Relaxed point defects in MgZnTeSe (I212121)

Each is one defect in a periodic cell, named by the atoms that it adds and removes. Nearby atoms may have rearranged, and its site needn't be the most stable one. Unless it was free, the lattice is the bulk crystal's, which may come from another functional.

One Te vacancy (Mg16Se16Te15Zn16), relaxed in r2SCAN+rVV10:
63
Lattice="12.1237 0 0 -6.0618 0 -11.9323 12.1237 12.0846 11.9323" pbc="T T T"
Se -1.67 0.12 -11.795
Zn -3.753 1.085 -10.078
Te -1.842 2.806 -8.997
Te 1.618 0.01 -8.949
Mg 6.352 1.37 -7.674
Mg -0.037 1.54 -7.353
Zn 3.066 4.502 -7.38
Zn 9.112 4.494 -7.389
Se 1.514 3.133 -5.998
Se 7.546 3.074 -6.049
Se 4.566 5.923 -5.988
Se 10.621 5.924 -6.008
Mg 3.119 1.506 -4.744
Mg 9.015 1.533 -4.583
Zn 0.009 4.541 -4.583
Zn 6.055 4.479 -4.583
Te 1.487 0.064 -3.02
Te 4.611 3 -2.972
Te 10.663 3.054 -3.004
Te 7.481 6.045 -3
Te 7.471 0.002 -2.891
Te 13.561 6.015 -2.948
Zn 12.132 1.58 -1.417
Zn 6.07 7.575 -1.366
Zn 12.132 7.587 -1.408
Zn 5.93 1.449 -1.296
Mg 3.013 4.473 -1.266
Mg 9.054 4.536 -1.312
Mg 9.115 10.596 -1.339
Mg 15.208 10.583 -1.283
Se 10.672 0.149 0.013
Se 7.53 2.886 0.011
Se 4.56 6.148 0.017
Se 10.576 6.212 -0.01
Se 7.549 9.044 0.04
Se 13.648 8.967 0.02
Se 13.597 2.875 0.073
Mg 12.133 4.603 1.305
Mg 12.106 10.632 1.301
Zn 9.108 1.531 1.375
Mg 5.93 4.399 1.388
Zn 8.999 7.549 1.372
Zn 15.249 7.636 1.405
Mg 6.396 10.982 1.478
Te 16.771 9.221 2.897
Te 10.594 3.009 2.958
Te 7.63 5.957 2.952
Te 13.783 6.11 2.975
Te 10.468 9.093 2.954
Zn 15.244 10.589 4.528
Mg 18.188 7.546 4.568
Mg 12.137 7.581 4.612
Zn 9.334 10.33 4.879
Se 16.847 12.019 5.82
Se 13.678 9.215 5.929
Se 19.688 9.158 6.002
Se 10.604 12.006 6.027
Mg 9.114 7.504 7.338
Mg 15.154 7.539 7.268
Zn 12.198 10.58 7.401
Zn 18.184 10.637 7.389
Te 10.708 9.075 8.945
Te 16.747 9.071 8.913
